Relaxed point defects in Cu2GaAlS4 (I-4)

Each is one defect in a periodic cell, named by the atoms that it adds and removes. Nearby atoms may have rearranged, and its site needn't be the most stable one. Unless it was free, the lattice is the bulk crystal's, which may come from another functional.

Al in place of one S atom (Al7Cu12Ga6S23, charge +1), relaxed in r2SCAN:
48
Lattice="2.6537 -7.9612 -5.245 2.6537 7.9612 -5.245 7.9612 -2.6537 5.245" pbc="T T T"
Cu 5.435 -2.549 -7.941
Al 7.888 -0.148 -7.711
Cu 5.035 2.839 -7.632
S 3.981 -3.832 -6.743
S 4.021 1.202 -6.552
S 6.685 -1.479 -6.381
Ga 5.099 -5.243 -5.328
Cu 2.695 -2.629 -5.294
Cu 2.74 2.641 -5.289
Ga 5.377 -0.076 -5.163
Ga 10.588 0.022 -5.222
Cu 8.051 -2.796 -5.113
Al 3.7 -6.693 -3.921
S 6.567 -4.044 -3.92
S 11.944 -3.965 -3.945
S 3.983 -1.349 -3.893
S 9.332 -1.342 -3.898
S 6.641 1.342 -3.902
S 4.038 3.975 -3.943
Cu 7.95 -5.333 -2.632
Al 5.337 -2.671 -2.649
Al 10.604 -2.687 -2.63
Cu 7.973 -0.003 -2.606
Cu 2.696 0.067 -2.63
Al 5.318 2.653 -2.605
S 9.336 -9.146 -1.364
S 9.367 1.34 -1.355
S 6.617 -6.684 -1.317
S 4.012 -3.971 -1.316
S 9.28 -3.971 -1.348
S 1.37 -1.309 -1.327
S 6.609 -1.338 -1.324
S 3.973 1.413 -1.314
S 6.677 3.967 -1.334
Cu 10.325 5.14 -0.295
Cu 5.335 -5.325 0.008
Ga 2.703 -2.632 0.043
Ga 7.977 -2.627 -0.027
Cu 5.27 0.014 -0.036
Ga 7.983 2.614 -0.049
S 9.316 -6.59 1.282
S 6.678 -3.976 1.307
S 9.306 -1.291 1.281
S 6.639 1.334 1.263
S 3.989 -1.294 1.362
Al 8.021 0.097 2.531
Al 7.994 -5.268 2.608
Cu 5.38 -2.625 2.647

Al in place of one S atom (Al7Cu12Ga6S23, charge +3), relaxed in r2SCAN:
48
Lattice="2.6537 -7.9612 -5.245 2.6537 7.9612 -5.245 7.9612 -2.6537 5.245" pbc="T T T"
Cu 5.336 -2.67 -7.871
Al 8.073 -0.15 -7.712
Cu 5.032 2.874 -7.628
S 3.96 -3.947 -6.6
S 4.011 1.23 -6.585
S 6.645 -1.382 -6.517
Ga 5.33 -5.246 -5.325
Cu 2.727 2.642 -5.309
Cu 7.995 -2.717 -5.215
Ga 5.356 -0.028 -5.167
Ga 10.602 0.027 -5.216
Ga 5.324 5.303 -5.196
Al 3.5 -6.648 -3.904
S 6.604 -3.978 -3.92
S 11.942 -4.01 -3.892
S 3.984 -1.334 -3.921
S 9.312 -1.334 -3.933
S 6.658 1.342 -3.918
S 4.012 3.952 -3.924
Cu 7.95 -5.309 -2.666
Al 10.579 -2.678 -2.639
Al 5.313 -2.621 -2.627
Cu 2.681 0.038 -2.635
Cu 7.982 0.002 -2.619
Al 5.338 2.645 -2.624
S 9.354 1.34 -1.359
S 9.337 -9.19 -1.332
S 6.637 -6.631 -1.317
S 4.012 -3.964 -1.314
S 9.279 -3.968 -1.349
S 1.369 -1.307 -1.309
S 6.632 -1.324 -1.333
S 4.002 1.35 -1.321
S 6.661 3.966 -1.331
Cu 10.332 5.098 -0.234
Cu 10.627 -5.258 -0.058
Ga 7.978 2.601 -0.052
Cu 5.329 -5.306 0.01
Ga 7.972 -2.628 -0.026
Cu 5.313 0.006 -0.018
S 9.311 -6.571 1.281
S 6.673 -3.971 1.304
S 4.014 -1.312 1.332
S 9.327 -1.307 1.271
S 6.66 1.326 1.298
Al 8.027 0.03 2.536
Al 7.978 -5.256 2.621
Cu 5.377 -2.644 2.647

Al in place of one S atom (Al7Cu12Ga6S23, charge -1), loosely relaxed in r2SCAN:
48
Lattice="2.6537 -7.9612 -5.245 2.6537 7.9612 -5.245 7.9612 -2.6537 5.245" pbc="T T T"
Cu 5.395 -2.579 -7.903
Al 7.938 0.073 -7.768
Cu 4.962 2.817 -7.618
S 4.016 -3.93 -6.687
S 6.734 -1.411 -6.465
S 3.952 1.203 -6.465
Cu 2.738 -2.663 -5.296
Ga 5.217 -5.395 -5.169
Cu 8.083 -2.697 -5.167
Ga 5.393 -0.094 -5.207
Cu 2.672 2.671 -5.238
S 11.901 -4.024 -3.976
S 4.034 3.981 -3.955
Al 3.62 -6.661 -3.865
S 6.69 -3.971 -3.925
S 4.024 -1.369 -3.891
S 9.399 -1.336 -3.894
S 6.658 1.329 -3.933
Al 5.373 -2.705 -2.66
Al 5.325 2.644 -2.651
Cu 7.973 -5.324 -2.605
Al 10.66 -2.702 -2.637
Cu 2.678 0.011 -2.63
Cu 7.995 -0.014 -2.628
S 9.227 -9.219 -1.48
S 4.001 -3.991 -1.354
S 4.023 1.375 -1.379
S 6.652 3.951 -1.36
S 9.322 -3.968 -1.324
S 6.634 -1.354 -1.339
S 1.293 -1.278 -1.3
S 9.329 1.357 -1.345
S 6.716 -6.667 -1.239
Cu 10.363 5.298 -0.156
Cu 5.281 -0.016 -0.059
Ga 8.06 -7.963 0.033
Cu 5.332 -5.318 -0.019
Ga 2.669 -2.622 -0.017
Ga 7.987 -2.638 -0.024
Ga 7.921 2.607 -0.017
S 9.291 -6.516 1.332
S 6.652 -3.964 1.29
S 3.923 -1.273 1.292
S 9.28 -1.304 1.309
S 6.612 1.286 1.28
Cu 5.241 -2.652 2.523
Al 7.952 -5.234 2.626
Al 7.99 0.062 2.592

Al in place of one S atom (Al7Cu12Ga6S23, charge -3), loosely relaxed in r2SCAN:
48
Lattice="2.6537 -7.9612 -5.245 2.6537 7.9612 -5.245 7.9612 -2.6537 5.245" pbc="T T T"
Cu 5.368 -2.565 -7.884
Cu 5.079 2.777 -7.743
S 3.998 -3.94 -6.684
S 6.736 -1.369 -6.489
S 3.898 1.285 -6.418
Cu 2.715 -2.665 -5.298
Ga 5.378 -0.05 -5.264
Cu 8.047 -2.668 -5.161
Cu 2.64 2.746 -5.175
Ga 5.133 -5.514 -5.076
S 11.911 -3.982 -3.994
S 6.689 -3.987 -3.931
S 4.049 -1.372 -3.93
S 9.399 -1.324 -3.894
S 6.663 1.343 -3.949
S 4.054 4.024 -3.937
Al 3.518 -6.682 -3.84
Al 5.261 -7.866 -2.691
Al 5.339 -2.757 -2.671
Cu 2.714 0.023 -2.658
Al 5.327 2.653 -2.658
Cu 7.95 -5.331 -2.573
Al 10.694 -2.649 -2.625
Cu 7.99 -0.003 -2.624
Cu 7.976 5.271 -2.63
S 9.292 -9.269 -1.412
S 6.622 -1.375 -1.362
S 1.35 -1.335 -1.393
S 4.053 1.371 -1.4
S 6.674 -6.708 -1.269
S 3.956 -3.973 -1.342
S 9.327 -3.947 -1.341
S 9.293 1.387 -1.316
S 6.64 3.953 -1.341
Cu 10.539 5.185 -0.191
Cu 5.326 -5.321 -0.067
Cu 5.268 -0.035 -0.073
Ga 8.084 -7.936 0.024
Ga 2.746 -2.56 0.001
Ga 7.974 -2.642 -0.027
Ga 7.881 2.619 0.057
S 9.245 -6.471 1.344
S 6.628 -3.972 1.269
S 9.251 -1.306 1.321
S 6.576 1.245 1.318
S 4.029 -1.301 1.372
Al 7.931 -5.235 2.624
Al 7.971 0.043 2.63

Al in place of one S atom (Al7Cu12Ga6S23, charge +2, atomic moments summing to 0.6 μB), relaxed in r2SCAN:
48
Lattice="2.6537 -7.9612 -5.245 2.6537 7.9612 -5.245 7.9612 -2.6537 5.245" pbc="T T T"
Cu 5.387 -2.611 -7.903
Al 7.977 -0.146 -7.716
Cu 5.038 2.846 -7.639
S 3.968 -3.889 -6.676
S 4.019 1.214 -6.566
S 6.667 -1.433 -6.442
Ga 5.21 -5.247 -5.322
Cu 2.737 2.639 -5.298
Cu 8.025 -2.757 -5.163
Ga 5.365 -0.054 -5.16
Ga 10.594 0.026 -5.22
Al 3.624 -6.674 -3.915
S 6.583 -4.008 -3.926
S 11.946 -3.988 -3.916
S 3.979 -1.343 -3.905
S 9.324 -1.337 -3.913
S 6.648 1.341 -3.907
S 4.028 3.966 -3.935
Cu 7.944 -5.318 -2.653
Al 10.593 -2.683 -2.631
Al 5.323 -2.646 -2.638
Cu 7.978 -0.001 -2.61
Cu 2.686 0.055 -2.633
Al 5.326 2.649 -2.613
S 9.363 1.339 -1.356
S 9.335 -9.168 -1.346
S 6.625 -6.657 -1.32
S 4.011 -3.971 -1.318
S 9.277 -3.969 -1.349
S 1.37 -1.309 -1.318
S 6.618 -1.332 -1.328
S 3.983 1.385 -1.317
S 6.671 3.967 -1.333
Cu 10.332 5.124 -0.262
Cu 10.638 -5.271 -0.054
Ga 7.982 2.608 -0.051
Cu 5.329 -5.317 0.01
Ga 2.691 -2.643 0.043
Ga 7.974 -2.627 -0.026
Cu 5.288 0.012 -0.028
S 9.314 -6.582 1.281
S 6.674 -3.975 1.304
S 4.002 -1.301 1.347
S 9.315 -1.297 1.276
S 6.647 1.333 1.278
Al 8.019 0.064 2.533
Al 7.986 -5.263 2.613
Cu 5.382 -2.632 2.647

Al in place of one S atom (Al7Cu12Ga6S23, charge -2, atomic moments summing to 0.4 μB), loosely relaxed in r2SCAN:
48
Lattice="2.6537 -7.9612 -5.245 2.6537 7.9612 -5.245 7.9612 -2.6537 5.245" pbc="T T T"
Cu 5.373 -2.572 -7.894
Cu 5.059 2.794 -7.683
S 4.006 -3.938 -6.684
S 6.733 -1.394 -6.479
S 3.929 1.253 -6.451
Cu 2.727 -2.667 -5.294
Cu 8.059 -2.689 -5.161
Ga 5.382 -0.067 -5.245
Cu 2.65 2.701 -5.205
Ga 5.186 -5.454 -5.134
S 11.898 -4.008 -3.988
Al 3.586 -6.666 -3.856
S 6.685 -3.974 -3.919
S 4.038 -1.365 -3.914
S 9.396 -1.334 -3.894
S 6.659 1.335 -3.943
S 4.043 4 -3.948
Al 5.359 -2.717 -2.659
Al 5.328 2.648 -2.656
Al 5.269 -7.88 -2.602
Cu 7.96 -5.327 -2.585
Al 10.68 -2.675 -2.631
Cu 2.697 0.017 -2.645
Cu 7.993 -0.009 -2.628
S 9.242 -9.245 -1.455
S 4.04 1.372 -1.393
S 6.645 3.949 -1.35
S 3.99 -3.952 -1.322
S 9.329 -3.959 -1.333
S 6.633 -1.359 -1.344
S 1.311 -1.303 -1.347
S 9.311 1.367 -1.333
S 6.694 -6.689 -1.249
Cu 10.448 5.26 -0.169
Cu 5.274 -0.026 -0.062
Ga 8.066 -7.956 0.029
Cu 5.334 -5.314 -0.032
Ga 2.685 -2.586 -0.013
Ga 7.985 -2.641 -0.024
Ga 7.902 2.606 0.015
S 9.276 -6.51 1.337
S 6.652 -3.97 1.287
S 3.962 -1.296 1.319
S 9.265 -1.303 1.32
S 6.593 1.269 1.299
Al 7.951 -5.249 2.622
Cu 5.27 -2.675 2.555
Al 7.974 0.052 2.615

Al in place of one Cu atom (Al7Cu11Ga6S24, charge +2), loosely relaxed in r2SCAN:
48
Lattice="2.6537 -7.9612 -5.245 2.6537 7.9612 -5.245 7.9612 -2.6537 5.245" pbc="T T T"
Cu 5.329 -2.642 -7.874
Cu 5.282 2.655 -7.879
Al 7.98 -0.06 -7.821
S 3.963 -3.969 -6.581
S 3.979 1.315 -6.571
S 6.627 -1.315 -6.549
Ga 5.351 -5.247 -5.314
Cu 7.936 -2.678 -5.232
Cu 2.653 -2.631 -5.245
Ga 5.289 0.003 -5.219
Ga 10.557 0.044 -5.187
Cu 2.664 2.645 -5.244
Ga 5.36 5.248 -5.183
S 3.985 -6.67 -3.948
S 6.599 -3.983 -3.907
S 11.935 -3.94 -3.95
S 3.971 -1.332 -3.909
S 9.281 -1.349 -3.934
S 6.623 1.338 -3.932
S 3.984 3.963 -3.919
Al 10.56 2.633 -2.67
Cu 7.963 -5.303 -2.629
Al 5.296 -2.639 -2.625
Al 10.58 -2.602 -2.584
Cu 2.644 0.019 -2.602
Cu 7.951 -0.002 -2.627
Al 5.311 2.638 -2.638
Cu 7.966 5.279 -2.612
S 9.326 -9.27 -1.313
S 6.628 -6.653 -1.34
S 3.975 -3.968 -1.345
S 9.3 -3.968 -1.34
S 1.293 -1.337 -1.3
S 6.619 -1.342 -1.327
S 3.998 1.341 -1.319
S 9.308 1.326 -1.332
S 6.609 3.963 -1.323
Ga 7.923 2.604 -0.071
Cu 5.299 -5.309 -0.01
Ga 7.961 -2.651 -0.027
Cu 5.322 0.001 0.005
S 9.277 -6.607 1.315
S 6.643 -3.985 1.3
S 3.986 -1.317 1.333
S 9.284 -1.329 1.307
S 6.656 1.322 1.324
Al 8.024 0.03 2.562
Al 7.959 -2.652 5.24

Al in place of one Cu atom (Al7Cu11Ga6S24, charge +1, atomic moments summing to 0.6 μB), loosely relaxed in r2SCAN:
48
Lattice="2.6537 -7.9612 -5.245 2.6537 7.9612 -5.245 7.9612 -2.6537 5.245" pbc="T T T"
Cu 5.337 -2.635 -7.883
Cu 5.27 2.65 -7.899
Al 7.968 -0.024 -7.844
S 3.961 -3.973 -6.592
S 6.633 -1.296 -6.556
S 3.984 1.31 -6.566
Ga 5.336 -5.261 -5.316
Cu 7.967 -2.644 -5.246
Ga 5.291 -0.003 -5.214
Cu 2.685 2.658 -5.236
Cu 7.93 2.652 -5.177
S 3.958 -6.677 -3.986
S 6.619 -3.97 -3.959
S 11.939 -3.929 -3.961
S 3.981 -1.351 -3.903
S 9.279 -1.333 -3.909
S 6.608 1.323 -3.896
S 4.005 3.956 -3.899
Cu 7.955 -5.293 -2.644
Al 5.312 -2.679 -2.632
Al 10.578 -2.594 -2.595
Cu 2.65 0.02 -2.616
Cu 7.949 -0.009 -2.593
Al 5.299 2.638 -2.615
Al 10.577 2.669 -2.638
Cu 7.974 5.281 -2.594
S 6.522 -6.548 -1.376
S 4.049 -4.057 -1.38
S 9.324 -9.269 -1.302
S 9.309 -3.975 -1.343
S 6.601 -1.359 -1.316
S 1.307 -1.331 -1.285
S 3.998 1.322 -1.305
S 9.316 1.336 -1.322
S 6.619 3.954 -1.313
Ga 7.927 2.598 -0.053
Ga 7.857 -7.858 -0.016
Cu 10.606 -5.302 0.011
Ga 2.756 -2.746 0.004
Ga 7.959 -2.663 -0.027
Cu 5.312 -0.017 0.033
S 9.252 -6.584 1.344
S 6.642 -3.98 1.312
S 9.292 -1.329 1.287
S 6.663 1.308 1.342
S 3.985 -1.317 1.372
Al 8.019 -0.013 2.582
Al 7.953 -2.653 5.164

One Cu vacancy (Al16Cu31Ga16S64, charge -1), relaxed in r2SCAN:
127
Lattice="0 -10.6149 -10.49 -10.6149 0 -10.49 10.6149 0 -10.49" pbc="T T T"
Al -2.635 -10.591 -28.81
S -1.312 -9.286 -27.584
Ga -0.039 -10.589 -26.267
Cu -2.624 -7.982 -26.253
Ga -5.298 -10.613 -26.223
S -4 -9.265 -24.903
S 1.297 -9.282 -24.914
S -1.299 -6.635 -24.913
Cu -2.653 -10.612 -23.613
Cu 2.646 -10.611 -23.615
Al -5.311 -7.963 -23.598
Al -0.001 -7.958 -23.625
S -6.623 -9.262 -22.298
S -1.313 -9.265 -22.306
S 3.988 -9.269 -22.305
S 1.311 -6.653 -22.307
S -3.99 -6.649 -22.307
S -1.32 -3.955 -22.3
Cu -10.594 -10.585 -20.953
Cu 0.002 -10.613 -20.987
Cu 5.311 -10.61 -20.984
Ga -2.656 -7.962 -20.987
Ga 2.654 -7.955 -20.986
Cu -0.001 -5.305 -20.986
Ga -2.646 -2.64 -20.968
Ga -7.99 -7.995 -20.937
S -3.961 -9.296 -19.656
S 1.35 -9.297 -19.656
S 6.662 -9.308 -19.658
S -6.664 -6.61 -19.658
S -1.352 -6.619 -19.657
S 3.958 -6.62 -19.655
S -3.959 -3.993 -19.661
S 1.348 -3.991 -19.656
S -1.351 -1.304 -19.65
S -9.292 -9.266 -19.615
Al -7.99 -10.592 -18.388
Cu -5.32 -7.955 -18.365
Cu -0.001 -7.958 -18.362
Cu 5.317 -7.962 -18.365
Al -2.657 -5.304 -18.353
Al 2.655 -5.302 -18.355
Cu 0.002 -2.642 -18.359
Al -7.983 -5.326 -18.321
S -6.658 -9.304 -17.062
S -1.339 -9.306 -17.055
S 3.969 -9.305 -17.055
S -9.305 -6.631 -17.095
S -3.971 -6.613 -17.055
S 1.337 -6.612 -17.055
S 6.654 -6.615 -17.062
S -6.639 -3.989 -17.059
S -1.337 -4 -17.055
S 3.968 -3.999 -17.05
S -3.98 -1.314 -17.057
S 1.344 -1.302 -17.052
Cu -7.99 -7.936 -15.764
Ga -10.579 -5.328 -15.779
Ga -5.324 -10.603 -15.748
Ga 0.001 -10.611 -15.726
Cu -2.655 -7.96 -15.733
Cu 2.655 -7.958 -15.733
Ga -5.321 -5.305 -15.735
Ga -0.003 -5.307 -15.726
Ga 5.322 -5.314 -15.747
Cu -2.656 -2.651 -15.736
Cu 2.651 -2.65 -15.735
S -4.011 -9.276 -14.412
S 1.302 -9.266 -14.405
S -6.618 -6.652 -14.413
S -1.305 -6.649 -14.403
S 4.007 -6.64 -14.411
S -9.316 -3.961 -14.411
S -4.007 -3.969 -14.409
S 1.306 -3.969 -14.404
S 6.61 -3.965 -14.412
S -6.613 -1.334 -14.409
S -1.303 -1.342 -14.41
S 4.003 -1.337 -14.411
Cu -2.657 -10.604 -13.11
Cu 2.651 -10.609 -13.11
Al -5.307 -7.955 -13.108
Al -0.002 -7.959 -13.084
Cu -7.964 -5.304 -13.124
Cu -2.656 -5.305 -13.11
Cu 2.653 -5.312 -13.109
Cu 7.969 -5.305 -13.125
Al -10.612 -2.652 -13.109
Al -5.309 -2.651 -13.11
Al -0.006 -2.651 -13.109
Al 5.307 -2.652 -13.111
S -1.327 -9.263 -11.8
S -3.996 -6.655 -11.81
S 1.322 -6.656 -11.801
S -6.627 -3.957 -11.812
S -1.311 -3.963 -11.806
S 3.991 -3.957 -11.811
S -9.308 -1.338 -11.806
S -3.991 -1.346 -11.812
S 1.319 -1.349 -11.811
S 6.622 -1.347 -11.81
Cu -5.306 -5.301 -10.493
Cu -0.023 -5.332 -10.466
Cu 5.305 -5.309 -10.495
Ga -2.657 -2.662 -10.488
Ga 2.645 -2.664 -10.479
Ga -7.961 -2.639 -10.49
Cu -5.311 0 -10.494
Ga -2.629 -7.923 -10.448
S -3.967 -3.984 -9.16
S 1.347 -3.998 -9.162
S -6.653 -1.317 -9.162
S -1.351 -1.31 -9.167
S 3.957 -1.31 -9.171
S -1.328 -6.65 -9.128
Al -2.629 -5.327 -7.899
Cu -0.004 -2.658 -7.871
Cu 5.306 -2.651 -7.879
Cu -5.31 -2.649 -7.865
Al -2.657 0 -7.866
Al 2.656 0 -7.863
S -1.347 -4.001 -6.565
S -3.97 -1.304 -6.561
S 1.334 -1.304 -6.565
Cu -2.65 -2.652 -5.247
Cu 2.655 -2.653 -5.246
S -1.309 -1.334 -3.915
